Relaxed structures from a DFT study of Zr on Mo's site beside a vacancy of Se in free-standing monolayer 2H-MoSe2

They can include metastable forms and reference structures, such as a clean host or a free molecule. Learned potentials proposed many of the starting structures, and made any amorphous part.

A slab (Mo35Se71Zr, charge -2), relaxed in r2SCAN+rVV10:
107
Lattice="19.822 0 0 -9.911 17.1663 0 0 0 19" pbc="T T F"
Se -0.001 1.995 7.702
Se 3.297 1.918 7.901
Se 16.524 1.918 7.902
Se -1.674 4.797 7.856
Se 1.674 4.797 7.855
Se -3.31 7.64 7.947
Se 3.31 7.64 7.947
Se 0 7.662 7.917
Se -8.207 16.164 7.876
Se -4.932 16.206 7.948
Se 4.932 16.207 7.95
Se 8.207 16.164 7.876
Se 6.606 1.911 7.966
Se 9.911 1.911 7.985
Se 13.216 1.911 7.967
Se 4.96 4.772 7.954
Se 8.26 4.768 7.985
Se 11.562 4.768 7.986
Se 14.862 4.772 7.955
Se 6.608 7.63 7.98
Se 9.911 7.628 7.991
Se 13.213 7.63 7.98
Se -4.951 10.488 7.972
Se -1.653 10.503 7.956
Se 1.653 10.503 7.956
Se 4.95 10.488 7.972
Se 8.257 10.489 7.985
Se 11.564 10.489 7.985
Se -6.593 13.333 7.965
Se 6.593 13.333 7.965
Se -3.297 13.351 7.966
Se 0 13.356 7.966
Se 3.297 13.351 7.967
Se 9.911 13.35 7.977
Se -1.644 16.213 7.969
Se 1.645 16.213 7.969
Zr 0 0.11 9.539
Mo -1.566 2.896 9.454
Mo 1.565 2.896 9.454
Mo 0 5.717 9.524
Mo 3.316 0.012 9.569
Mo 6.612 -0.001 9.618
Mo 13.209 -0.001 9.619
Mo 16.506 0.012 9.57
Mo 4.926 2.864 9.594
Mo 8.249 2.859 9.636
Mo 11.572 2.859 9.637
Mo 14.895 2.864 9.596
Mo -3.286 5.722 9.586
Mo 3.286 5.722 9.585
Mo 6.597 5.72 9.63
Mo 9.911 5.72 9.644
Mo 13.225 5.721 9.631
Mo -4.944 8.58 9.626
Mo -1.65 8.586 9.597
Mo 1.649 8.585 9.597
Mo 4.943 8.579 9.626
Mo 8.255 8.582 9.642
Mo 11.567 8.582 9.642
Mo -6.592 11.438 9.633
Mo -3.297 11.444 9.624
Mo 0 11.445 9.617
Mo 3.296 11.444 9.624
Mo 6.592 11.438 9.633
Mo 9.911 11.446 9.636
Mo -8.238 14.287 9.612
Mo -4.947 14.304 9.618
Mo -1.649 14.305 9.626
Mo 1.648 14.305 9.626
Mo 4.946 14.304 9.619
Mo 8.238 14.287 9.612
Mo 0 17.164 9.633
Se 3.15 1.927 11.181
Se 16.672 1.927 11.183
Se -1.58 4.703 11.196
Se 1.58 4.702 11.196
Se 0 7.594 11.225
Se 6.564 1.908 11.272
Se 9.911 1.906 11.289
Se 13.257 1.909 11.273
Se 4.916 4.758 11.26
Se 8.246 4.765 11.292
Se 11.576 4.765 11.292
Se 14.905 4.758 11.261
Se -3.277 7.608 11.263
Se 3.277 7.607 11.262
Se 6.591 7.625 11.289
Se 9.911 7.63 11.298
Se 13.23 7.625 11.289
Se -4.941 10.485 11.286
Se -1.645 10.479 11.27
Se 1.645 10.478 11.27
Se 4.94 10.484 11.286
Se 8.254 10.497 11.292
Se 11.568 10.497 11.292
Se 0 13.347 11.28
Se -6.599 13.355 11.28
Se -3.303 13.354 11.28
Se 3.302 13.354 11.281
Se 6.598 13.355 11.281
Se 9.911 13.376 11.269
Se -8.224 16.23 11.278
Se -4.971 16.233 11.256
Se -1.658 16.214 11.283
Se 1.657 16.213 11.284
Se 4.971 16.233 11.257
Se 8.225 16.23 11.279

A slab (Mo35Se71Zr, charge -2), relaxed in HSE06:
107
Lattice="19.6876 0 0 -9.8438 17.05 0 0 0 19" pbc="T T F"
Se 0 1.986 7.709
Se 3.275 1.909 7.91
Se 16.412 1.908 7.907
Se -1.663 4.765 7.861
Se 1.664 4.764 7.863
Se 0 7.612 7.922
Se -8.145 16.051 7.875
Se 8.146 16.05 7.875
Se 6.562 1.9 7.973
Se 9.843 1.9 7.991
Se 13.124 1.899 7.972
Se 4.928 4.741 7.962
Se 8.204 4.737 7.992
Se 11.483 4.737 7.992
Se 14.76 4.742 7.961
Se -3.288 7.588 7.954
Se 3.288 7.588 7.954
Se 6.564 7.579 7.987
Se 9.844 7.577 7.997
Se 13.123 7.579 7.987
Se -4.917 10.416 7.978
Se -1.642 10.433 7.962
Se 1.642 10.433 7.962
Se 4.917 10.416 7.978
Se 8.201 10.417 7.991
Se 11.486 10.416 7.991
Se -6.547 13.241 7.97
Se 6.547 13.241 7.97
Se -3.275 13.261 7.973
Se 0 13.267 7.973
Se 3.274 13.261 7.972
Se 9.844 13.259 7.981
Se -4.898 16.098 7.955
Se -1.633 16.105 7.975
Se 1.632 16.105 7.975
Se 4.898 16.097 7.954
Zr 0 0.101 9.532
Mo -1.556 2.88 9.452
Mo 1.556 2.879 9.454
Mo 0 5.679 9.521
Mo 3.295 0.015 9.568
Mo 6.568 0.001 9.617
Mo 9.844 -0.001 9.632
Mo 13.119 0.001 9.616
Mo 16.393 0.015 9.566
Mo 4.894 2.848 9.595
Mo 8.194 2.842 9.636
Mo 11.493 2.842 9.636
Mo 14.793 2.847 9.593
Mo -3.264 5.683 9.585
Mo 3.265 5.683 9.586
Mo 6.553 5.683 9.631
Mo 9.844 5.682 9.644
Mo 13.134 5.683 9.63
Mo -4.91 8.521 9.626
Mo -1.638 8.528 9.596
Mo 1.638 8.528 9.596
Mo 4.911 8.521 9.626
Mo 8.199 8.524 9.642
Mo 11.488 8.524 9.642
Mo -6.548 11.359 9.632
Mo -3.274 11.366 9.623
Mo 0 11.368 9.616
Mo 3.274 11.367 9.623
Mo 6.548 11.359 9.632
Mo 9.844 11.367 9.634
Mo -8.182 14.188 9.609
Mo -4.913 14.208 9.617
Mo -1.638 14.209 9.625
Mo 1.637 14.209 9.624
Mo 4.913 14.207 9.616
Mo 8.182 14.187 9.608
Se 3.13 1.916 11.174
Se 16.558 1.915 11.172
Se -1.566 4.672 11.189
Se 1.568 4.672 11.189
Se 0 7.542 11.216
Se -4.938 16.124 11.248
Se 4.939 16.124 11.246
Se 6.52 1.897 11.265
Se 9.844 1.895 11.281
Se 13.167 1.896 11.264
Se 4.884 4.727 11.255
Se 8.19 4.734 11.286
Se 11.497 4.733 11.285
Se 14.804 4.726 11.254
Se -3.254 7.556 11.254
Se 3.254 7.556 11.254
Se 6.547 7.575 11.282
Se 9.844 7.579 11.291
Se 13.141 7.574 11.282
Se -4.907 10.413 11.278
Se -1.634 10.408 11.262
Se 1.634 10.408 11.262
Se 4.907 10.414 11.278
Se 8.198 10.426 11.284
Se 11.49 10.426 11.284
Se -6.555 13.264 11.271
Se -3.281 13.264 11.272
Se 0 13.258 11.272
Se 3.281 13.264 11.272
Se 6.555 13.264 11.271
Se 9.844 13.286 11.258
Se -8.164 16.116 11.272
Se -1.646 16.105 11.275
Se 1.647 16.105 11.275
Se 8.165 16.115 11.271

A slab (Mo35Se71Zr, charge +2, net moment 4 μB), relaxed in HSE06:
107
Lattice="19.6876 0 0 -9.8438 17.05 0 0 0 19" pbc="T T F"
Se 3.311 1.898 7.842
Se 16.377 1.897 7.842
Se 0 2.033 7.813
Se -1.688 4.816 7.771
Se 1.688 4.816 7.77
Se -8.113 16.033 7.846
Se 8.113 16.033 7.846
Se 6.577 1.908 7.9
Se 9.844 1.905 7.909
Se 13.11 1.908 7.9
Se 8.21 4.743 7.915
Se 11.478 4.743 7.916
Se 4.94 4.751 7.89
Se 14.748 4.751 7.89
Se -3.3 7.599 7.888
Se 0 7.605 7.874
Se 3.3 7.599 7.888
Se 6.572 7.581 7.908
Se 9.844 7.578 7.92
Se 13.116 7.581 7.908
Se -4.919 10.413 7.908
Se -1.641 10.43 7.893
Se 1.641 10.43 7.893
Se 4.919 10.413 7.908
Se 8.204 10.409 7.917
Se 11.484 10.409 7.917
Se -6.526 13.219 7.886
Se 6.526 13.219 7.886
Se -3.269 13.256 7.907
Se 0 13.264 7.901
Se 3.269 13.256 7.907
Se 9.844 13.255 7.927
Se -4.866 16.087 7.877
Se -1.626 16.108 7.904
Se 1.625 16.108 7.904
Se 4.866 16.087 7.877
Mo -1.664 2.993 9.407
Mo 1.664 2.994 9.406
Zr 0 0.026 9.498
Mo 6.573 0.005 9.55
Mo 13.115 0.005 9.55
Mo 4.911 2.854 9.533
Mo 14.777 2.853 9.533
Mo -3.272 5.689 9.528
Mo 0 5.65 9.474
Mo 3.272 5.689 9.528
Mo -1.646 8.528 9.535
Mo 1.646 8.528 9.535
Mo -6.49 17.045 9.516
Mo 6.489 17.045 9.516
Mo 9.844 0.013 9.562
Mo 8.205 2.846 9.564
Mo 11.482 2.846 9.564
Mo 6.56 5.69 9.561
Mo 9.844 5.688 9.572
Mo 13.128 5.69 9.561
Mo 4.927 8.522 9.559
Mo 8.2 8.522 9.572
Mo 11.488 8.522 9.572
Mo 14.761 8.522 9.559
Mo -6.554 11.357 9.565
Mo -3.276 11.361 9.557
Mo 0 11.367 9.551
Mo 3.275 11.36 9.557
Mo 6.554 11.357 9.565
Mo 9.844 11.357 9.569
Mo -8.129 14.149 9.554
Mo 8.129 14.149 9.554
Mo -4.918 14.208 9.553
Mo -1.633 14.212 9.558
Mo 1.633 14.212 9.558
Mo 4.917 14.208 9.553
Se 3.184 1.913 11.123
Se 16.504 1.913 11.123
Se 6.544 1.906 11.201
Se 9.844 1.901 11.221
Se 13.143 1.906 11.201
Se -1.607 4.725 11.166
Se 1.607 4.726 11.167
Se 4.906 4.74 11.193
Se 8.199 4.739 11.219
Se 11.489 4.739 11.219
Se 14.782 4.739 11.193
Se 0 7.547 11.156
Se -3.272 7.573 11.194
Se 3.272 7.573 11.194
Se 6.558 7.575 11.222
Se 9.844 7.577 11.226
Se 13.13 7.575 11.222
Se -4.91 10.41 11.215
Se -1.634 10.41 11.203
Se 1.634 10.41 11.203
Se 4.91 10.41 11.215
Se 8.2 10.414 11.223
Se 11.488 10.414 11.223
Se -6.526 13.235 11.23
Se 6.526 13.235 11.23
Se -3.272 13.26 11.206
Se 0 13.258 11.21
Se 3.272 13.26 11.206
Se 9.844 13.272 11.192
Se -8.119 16.081 11.206
Se -4.894 16.111 11.204
Se -1.636 16.109 11.21
Se 1.636 16.109 11.21
Se 4.894 16.11 11.204
Se 8.119 16.081 11.206

A slab (Mo35Se71Zr, charge +2, net moment 4 μB), relaxed in rev-vdW-DF2:
107
Lattice="19.8217 0 0 -9.9108 17.1661 0 0 0 19" pbc="T T F"
Se 3.328 1.915 7.801
Se 16.494 1.916 7.808
Se -0.003 2.036 7.751
Se -1.695 4.836 7.758
Se 1.693 4.835 7.756
Se -0.001 7.656 7.846
Se -8.193 16.155 7.827
Se 8.191 16.155 7.83
Se 6.62 1.919 7.87
Se 9.912 1.918 7.886
Se 13.205 1.919 7.875
Se 4.968 4.778 7.867
Se 8.265 4.775 7.891
Se 11.558 4.775 7.894
Se 14.853 4.778 7.872
Se -3.321 7.647 7.861
Se 3.32 7.648 7.859
Se 6.615 7.633 7.885
Se 9.911 7.63 7.897
Se 13.207 7.632 7.887
Se -4.953 10.484 7.884
Se -1.653 10.499 7.87
Se 1.653 10.499 7.87
Se 4.953 10.485 7.883
Se 8.261 10.484 7.895
Se 11.561 10.483 7.895
Se -6.58 13.316 7.873
Se -3.293 13.346 7.879
Se 3.294 13.347 7.88
Se 6.579 13.317 7.875
Se 9.91 13.35 7.895
Se 0.001 13.354 7.875
Se -4.91 16.201 7.856
Se -1.638 16.215 7.878
Se 1.64 16.216 7.88
Se 4.912 16.203 7.861
Mo -1.66 2.965 9.4
Mo 1.66 2.962 9.395
Mo 3.346 0.009 9.503
Mo 6.618 0.01 9.544
Mo 13.204 0.011 9.549
Mo 16.477 0.009 9.509
Zr 0 0.07 9.505
Mo 4.939 2.859 9.528
Mo 14.884 2.861 9.535
Mo -3.293 5.732 9.527
Mo 0 5.693 9.467
Mo 3.293 5.731 9.523
Mo -1.657 8.582 9.534
Mo 1.657 8.582 9.532
Mo 0 11.444 9.549
Mo -4.946 14.304 9.55
Mo 9.911 0.01 9.56
Mo 8.257 2.863 9.561
Mo 11.565 2.864 9.564
Mo 6.604 5.727 9.559
Mo 9.911 5.726 9.572
Mo 13.217 5.728 9.563
Mo 4.955 8.579 9.557
Mo 8.257 8.581 9.572
Mo 11.565 8.581 9.573
Mo 14.866 8.579 9.559
Mo -6.599 11.43 9.564
Mo -3.299 11.44 9.556
Mo 3.299 11.44 9.556
Mo 6.599 11.43 9.565
Mo 9.911 11.446 9.57
Mo -8.21 14.266 9.553
Mo -1.646 14.306 9.554
Mo 1.646 14.306 9.556
Mo 4.946 14.304 9.553
Mo 8.211 14.265 9.554
Se 3.189 1.93 11.143
Se 16.634 1.931 11.15
Se 6.583 1.915 11.222
Se 9.91 1.913 11.241
Se 13.239 1.915 11.226
Se -1.611 4.738 11.169
Se 1.613 4.735 11.164
Se 4.933 4.765 11.206
Se 8.252 4.769 11.24
Se 11.568 4.77 11.242
Se 14.888 4.768 11.212
Se -3.291 7.622 11.22
Se 0.001 7.594 11.179
Se 3.291 7.62 11.217
Se 6.599 7.626 11.242
Se 9.91 7.63 11.249
Se 13.222 7.628 11.245
Se -4.943 10.482 11.238
Se -1.645 10.478 11.223
Se 1.645 10.478 11.223
Se 4.943 10.48 11.238
Se 8.257 10.489 11.245
Se 11.565 10.49 11.245
Se -6.578 13.334 11.239
Se -0.001 13.348 11.231
Se 6.579 13.333 11.241
Se -3.297 13.351 11.23
Se 3.296 13.351 11.231
Se 9.912 13.368 11.224
Se -8.191 16.206 11.221
Se -4.943 16.229 11.211
Se -1.651 16.217 11.229
Se 1.65 16.217 11.231
Se 4.944 16.229 11.215
Se 8.194 16.204 11.223

A slab (Mo35Se71Zr, charge +1, net moment 3 μB), relaxed in rev-vdW-DF2:
107
Lattice="19.8217 0 0 -9.9108 17.1661 0 0 0 19" pbc="T T F"
Se 0.001 2.023 7.729
Se 3.324 1.92 7.831
Se 16.498 1.919 7.831
Se -1.689 4.83 7.782
Se 1.692 4.829 7.782
Se 8.198 16.158 7.849
Se 6.619 1.918 7.897
Se 9.911 1.916 7.917
Se 13.204 1.917 7.898
Se 4.971 4.774 7.895
Se 8.264 4.774 7.918
Se 11.56 4.773 7.919
Se 14.853 4.773 7.895
Se -3.317 7.645 7.886
Se 3.318 7.646 7.885
Se 6.615 7.631 7.911
Se 9.911 7.628 7.926
Se 13.208 7.631 7.912
Se 0 7.657 7.866
Se -4.953 10.483 7.911
Se -1.653 10.501 7.892
Se 1.654 10.501 7.892
Se 4.954 10.484 7.91
Se 8.261 10.484 7.92
Se 11.561 10.484 7.92
Se -6.581 13.319 7.895
Se -3.294 13.349 7.904
Se 3.294 13.349 7.904
Se 6.582 13.319 7.895
Se 0 13.355 7.902
Se 9.911 13.351 7.921
Se -8.198 16.157 7.85
Se -4.915 16.203 7.881
Se -1.641 16.217 7.903
Se 1.641 16.217 7.903
Se 4.914 16.202 7.881
Mo -1.632 2.945 9.409
Mo 1.632 2.946 9.41
Mo 3.338 0.011 9.522
Mo 16.483 0.01 9.523
Zr 0 0.099 9.521
Mo -3.29 5.728 9.548
Mo 0.002 5.696 9.487
Mo 3.291 5.729 9.547
Mo 6.616 0.008 9.57
Mo 9.912 0.004 9.584
Mo 13.206 0.008 9.571
Mo 4.941 2.859 9.553
Mo 8.254 2.865 9.589
Mo 11.569 2.864 9.589
Mo 14.883 2.859 9.553
Mo 6.605 5.728 9.585
Mo 9.912 5.721 9.597
Mo 13.218 5.728 9.585
Mo -1.655 8.585 9.554
Mo 1.656 8.585 9.554
Mo 4.955 8.576 9.581
Mo 8.255 8.582 9.597
Mo 11.567 8.581 9.597
Mo 14.868 8.575 9.582
Mo -6.6 11.435 9.588
Mo -3.298 11.442 9.579
Mo 0 11.443 9.571
Mo 3.298 11.442 9.579
Mo 6.601 11.434 9.588
Mo 9.911 11.444 9.594
Mo -8.209 14.266 9.576
Mo -4.949 14.305 9.573
Mo -1.647 14.309 9.578
Mo 1.648 14.309 9.578
Mo 4.949 14.304 9.573
Mo 8.209 14.268 9.576
Se 3.169 1.935 11.163
Se 6.579 1.913 11.248
Se 13.243 1.913 11.248
Se 16.654 1.933 11.164
Se -1.604 4.73 11.181
Se 1.608 4.73 11.179
Se 4.932 4.761 11.231
Se 14.892 4.761 11.233
Se -3.286 7.617 11.239
Se 0.001 7.591 11.196
Se 3.287 7.617 11.238
Se -1.645 10.479 11.244
Se 1.646 10.479 11.244
Se 9.911 13.37 11.244
Se -8.2 16.212 11.241
Se -4.953 16.233 11.231
Se 4.952 16.231 11.232
Se 8.201 16.213 11.242
Se 9.911 1.91 11.261
Se 8.251 4.769 11.266
Se 11.572 4.769 11.266
Se 6.598 7.626 11.267
Se 9.911 7.628 11.271
Se 13.224 7.626 11.267
Se -4.943 10.481 11.257
Se 4.943 10.481 11.257
Se 8.256 10.49 11.268
Se 11.566 10.491 11.268
Se -6.579 13.338 11.264
Se 0 13.348 11.25
Se 6.581 13.337 11.264
Se -3.298 13.353 11.25
Se 3.298 13.353 11.251
Se -1.653 16.218 11.253
Se 1.654 16.217 11.254

A slab (Mo35Se71Zr, net moment 2 μB), relaxed in rev-vdW-DF2:
107
Lattice="19.8217 0 0 -9.9108 17.1661 0 0 0 19" pbc="T T F"
Se -0.001 2.015 7.724
Se 3.33 1.922 7.831
Se 16.491 1.922 7.834
Se -1.692 4.813 7.799
Se 1.692 4.814 7.798
Se 6.618 1.915 7.903
Se 9.912 1.915 7.924
Se 13.204 1.916 7.906
Se 4.97 4.777 7.899
Se 8.264 4.774 7.925
Se 11.558 4.773 7.926
Se 14.852 4.777 7.902
Se -3.317 7.644 7.893
Se 3.317 7.645 7.891
Se 6.614 7.632 7.921
Se 9.911 7.63 7.936
Se 13.208 7.632 7.922
Se 0 7.652 7.872
Se -4.953 10.484 7.919
Se -1.652 10.498 7.899
Se 1.653 10.498 7.899
Se 4.953 10.485 7.919
Se 8.261 10.486 7.929
Se 11.561 10.486 7.929
Se -6.577 13.317 7.897
Se -3.293 13.348 7.909
Se 3.294 13.348 7.91
Se 6.576 13.317 7.898
Se 0 13.354 7.909
Se 9.91 13.356 7.936
Se -8.202 16.152 7.851
Se -4.919 16.206 7.889
Se -1.639 16.214 7.905
Se 1.64 16.214 7.907
Se 4.919 16.206 7.892
Se 8.201 16.152 7.853
Mo -1.63 2.914 9.417
Mo 1.63 2.914 9.415
Mo 3.326 0.023 9.521
Mo 16.496 0.024 9.525
Zr 0 0.105 9.519
Mo 0 5.695 9.491
Mo 6.622 0.003 9.573
Mo 9.911 0 9.588
Mo 13.2 0.003 9.575
Mo 4.942 2.864 9.556
Mo 8.253 2.865 9.593
Mo 11.568 2.865 9.595
Mo 14.88 2.865 9.559
Mo -3.293 5.73 9.554
Mo 3.293 5.73 9.552
Mo 6.606 5.726 9.591
Mo 9.911 5.721 9.605
Mo 13.216 5.726 9.593
Mo -4.952 8.577 9.589
Mo -1.654 8.581 9.56
Mo 1.654 8.581 9.56
Mo 4.952 8.577 9.588
Mo 8.254 8.584 9.605
Mo 11.567 8.584 9.605
Mo -6.6 11.437 9.595
Mo -3.296 11.442 9.584
Mo 0 11.441 9.577
Mo 3.295 11.442 9.585
Mo 6.6 11.437 9.596
Mo 9.911 11.444 9.602
Mo -8.192 14.27 9.58
Mo -4.949 14.301 9.576
Mo -1.648 14.309 9.582
Mo 1.648 14.309 9.583
Mo 4.949 14.301 9.578
Mo 8.193 14.27 9.581
Se 3.183 1.933 11.167
Se 6.579 1.91 11.248
Se 16.639 1.934 11.171
Se -1.606 4.716 11.175
Se 1.607 4.715 11.174
Se 4.931 4.762 11.237
Se 14.891 4.764 11.239
Se -3.285 7.616 11.245
Se 0 7.585 11.202
Se 3.285 7.615 11.244
Se -1.644 10.477 11.248
Se 1.644 10.476 11.248
Se 9.911 13.38 11.24
Se -8.205 16.215 11.241
Se -4.96 16.237 11.225
Se 4.96 16.237 11.228
Se 8.206 16.214 11.242
Se 9.91 1.909 11.263
Se 13.243 1.911 11.25
Se 8.25 4.767 11.27
Se 11.571 4.767 11.272
Se 6.596 7.625 11.271
Se 9.911 7.629 11.276
Se 13.225 7.626 11.272
Se -4.942 10.483 11.262
Se 4.942 10.482 11.262
Se 8.256 10.494 11.275
Se 11.566 10.494 11.275
Se -6.575 13.339 11.271
Se 0 13.348 11.253
Se 6.575 13.338 11.273
Se -3.298 13.354 11.254
Se 3.297 13.354 11.256
Se -1.653 16.215 11.258
Se 1.652 16.215 11.259

A slab (Mo35Se71Zr, charge -1, net moment 1 μB), relaxed in rev-vdW-DF2:
107
Lattice="19.8217 0 0 -9.9108 17.1661 0 0 0 19" pbc="T T F"
Se 0 1.99 7.681
Se -1.675 4.793 7.843
Se 1.675 4.793 7.843
Se 3.306 1.923 7.89
Se 16.515 1.923 7.891
Se 4.964 4.772 7.943
Se 14.858 4.772 7.943
Se -3.312 7.639 7.932
Se 3.312 7.64 7.932
Se 0 7.658 7.905
Se -1.653 10.503 7.942
Se 1.653 10.503 7.942
Se -8.215 16.174 7.914
Se -4.93 16.212 7.946
Se 4.93 16.211 7.946
Se 8.215 16.174 7.915
Se 6.61 1.912 7.957
Se 9.911 1.913 7.975
Se 13.211 1.912 7.958
Se 8.262 4.768 7.973
Se 11.56 4.768 7.973
Se 6.611 7.63 7.967
Se 9.911 7.628 7.98
Se 13.211 7.63 7.967
Se -4.952 10.487 7.963
Se 4.953 10.487 7.963
Se 8.261 10.491 7.975
Se 11.561 10.491 7.975
Se -6.581 13.329 7.95
Se 6.582 13.328 7.951
Se -3.295 13.354 7.957
Se 0 13.358 7.956
Se 3.295 13.354 7.958
Se 9.911 13.369 7.987
Se -1.642 16.216 7.958
Se 1.643 16.216 7.958
Mo -1.576 2.886 9.46
Mo 1.575 2.887 9.46
Mo 0 5.708 9.526
Mo 3.32 0.024 9.586
Mo 6.619 0.001 9.627
Mo 9.911 -0.001 9.639
Mo 13.203 0.001 9.628
Mo 16.502 0.024 9.586
Zr 0 0.184 9.593
Mo 4.93 2.865 9.603
Mo 8.25 2.862 9.643
Mo 11.571 2.862 9.644
Mo 14.891 2.865 9.604
Mo -3.287 5.722 9.587
Mo 3.287 5.722 9.587
Mo 6.6 5.722 9.634
Mo 9.911 5.72 9.649
Mo 13.221 5.722 9.634
Mo -4.946 8.576 9.629
Mo -1.651 8.584 9.599
Mo 1.651 8.584 9.599
Mo 4.946 8.576 9.629
Mo 8.254 8.584 9.647
Mo 11.567 8.584 9.647
Mo -6.598 11.439 9.64
Mo -3.296 11.445 9.628
Mo 0 11.445 9.62
Mo 3.296 11.445 9.628
Mo 6.599 11.438 9.641
Mo 9.911 11.448 9.647
Mo -8.197 14.284 9.634
Mo -4.947 14.303 9.628
Mo -1.648 14.309 9.631
Mo 1.648 14.309 9.632
Mo 4.947 14.303 9.629
Mo 8.198 14.284 9.634
Se 3.157 1.938 11.215
Se 16.664 1.939 11.215
Se -1.583 4.7 11.212
Se 1.584 4.701 11.211
Se 0 7.589 11.241
Se 6.569 1.912 11.297
Se 9.911 1.909 11.312
Se 13.253 1.912 11.298
Se 4.919 4.763 11.281
Se 8.247 4.767 11.315
Se 11.575 4.767 11.315
Se 14.903 4.763 11.281
Se -3.277 7.606 11.281
Se 3.277 7.606 11.281
Se 6.592 7.624 11.31
Se 9.911 7.629 11.318
Se 13.23 7.624 11.31
Se -4.939 10.48 11.304
Se -1.644 10.476 11.289
Se 1.644 10.476 11.289
Se 4.939 10.48 11.304
Se 8.255 10.494 11.318
Se 11.567 10.494 11.318
Se -6.576 13.341 11.318
Se 0 13.347 11.3
Se 6.577 13.341 11.319
Se -3.297 13.353 11.303
Se 3.297 13.353 11.303
Se 9.911 13.383 11.29
Se -8.213 16.224 11.299
Se -4.961 16.235 11.283
Se -1.654 16.214 11.308
Se 1.653 16.214 11.309
Se 4.961 16.235 11.283
Se 8.214 16.223 11.299

A slab (Mo35Se71Zr, charge -2), relaxed in rev-vdW-DF2:
107
Lattice="19.8217 0 0 -9.9108 17.1661 0 0 0 19" pbc="T T F"
Se -0.001 1.996 7.683
Se -1.673 4.799 7.841
Se 1.673 4.798 7.841
Se 3.296 1.918 7.887
Se 16.525 1.918 7.888
Se 4.959 4.773 7.941
Se 14.863 4.773 7.942
Se -3.31 7.641 7.934
Se 3.31 7.641 7.933
Se 0 7.663 7.905
Se -1.653 10.504 7.943
Se 1.653 10.504 7.943
Se -6.593 13.334 7.949
Se 6.593 13.334 7.95
Se -8.211 16.165 7.861
Se -4.933 16.206 7.933
Se 4.934 16.206 7.934
Se 8.211 16.166 7.861
Se 6.606 1.911 7.952
Se 9.911 1.911 7.972
Se 13.216 1.911 7.953
Se 8.26 4.769 7.974
Se 11.562 4.769 7.974
Se 6.608 7.631 7.968
Se 9.911 7.629 7.979
Se 13.214 7.631 7.969
Se -4.951 10.488 7.959
Se 4.951 10.488 7.96
Se 8.258 10.49 7.972
Se 11.564 10.49 7.972
Se -3.296 13.351 7.953
Se 0 13.356 7.953
Se 3.297 13.351 7.953
Se 9.911 13.352 7.962
Se -1.644 16.214 7.955
Se 1.645 16.214 7.955
Zr 0 0.112 9.539
Mo -1.562 2.897 9.454
Mo 1.562 2.896 9.453
Mo 0 5.716 9.526
Mo 3.314 0.011 9.568
Mo 6.611 -0.001 9.618
Mo 13.211 -0.001 9.62
Mo 16.509 0.01 9.569
Mo 4.926 2.863 9.595
Mo 8.249 2.858 9.639
Mo 11.573 2.858 9.64
Mo 14.896 2.863 9.597
Mo -3.283 5.723 9.588
Mo 3.284 5.723 9.587
Mo 6.596 5.721 9.633
Mo 9.911 5.72 9.648
Mo 13.226 5.721 9.634
Mo -4.943 8.58 9.63
Mo -1.649 8.586 9.6
Mo 1.649 8.586 9.6
Mo 4.943 8.58 9.629
Mo 8.254 8.583 9.646
Mo 11.567 8.583 9.646
Mo -6.592 11.44 9.635
Mo -3.296 11.445 9.626
Mo 0 11.445 9.619
Mo 3.296 11.444 9.627
Mo 6.592 11.44 9.635
Mo 9.911 11.447 9.638
Mo -8.236 14.29 9.612
Mo -4.947 14.304 9.619
Mo -1.649 14.305 9.627
Mo 1.649 14.305 9.627
Mo 4.947 14.304 9.62
Mo 8.237 14.29 9.613
Mo 0 17.164 9.634
Se 3.146 1.927 11.196
Se 16.676 1.927 11.197
Se -1.579 4.701 11.213
Se 1.58 4.701 11.212
Se 0 7.593 11.242
Se 6.562 1.908 11.289
Se 9.911 1.906 11.307
Se 13.26 1.908 11.29
Se 4.914 4.757 11.277
Se 8.245 4.764 11.31
Se 11.577 4.765 11.311
Se 14.908 4.757 11.278
Se -3.276 7.607 11.281
Se 3.276 7.607 11.28
Se 6.591 7.625 11.307
Se 9.911 7.631 11.317
Se 13.231 7.626 11.308
Se -4.941 10.486 11.304
Se -1.645 10.479 11.288
Se 1.645 10.479 11.288
Se 4.941 10.486 11.304
Se 8.254 10.5 11.31
Se 11.568 10.5 11.31
Se 0 13.348 11.297
Se -6.599 13.358 11.297
Se -3.303 13.355 11.298
Se 3.303 13.355 11.298
Se 6.6 13.357 11.298
Se 9.911 13.379 11.285
Se -8.228 16.232 11.294
Se -4.974 16.233 11.272
Se -1.659 16.214 11.3
Se 1.659 16.214 11.3
Se 4.974 16.233 11.273
Se 8.229 16.232 11.295
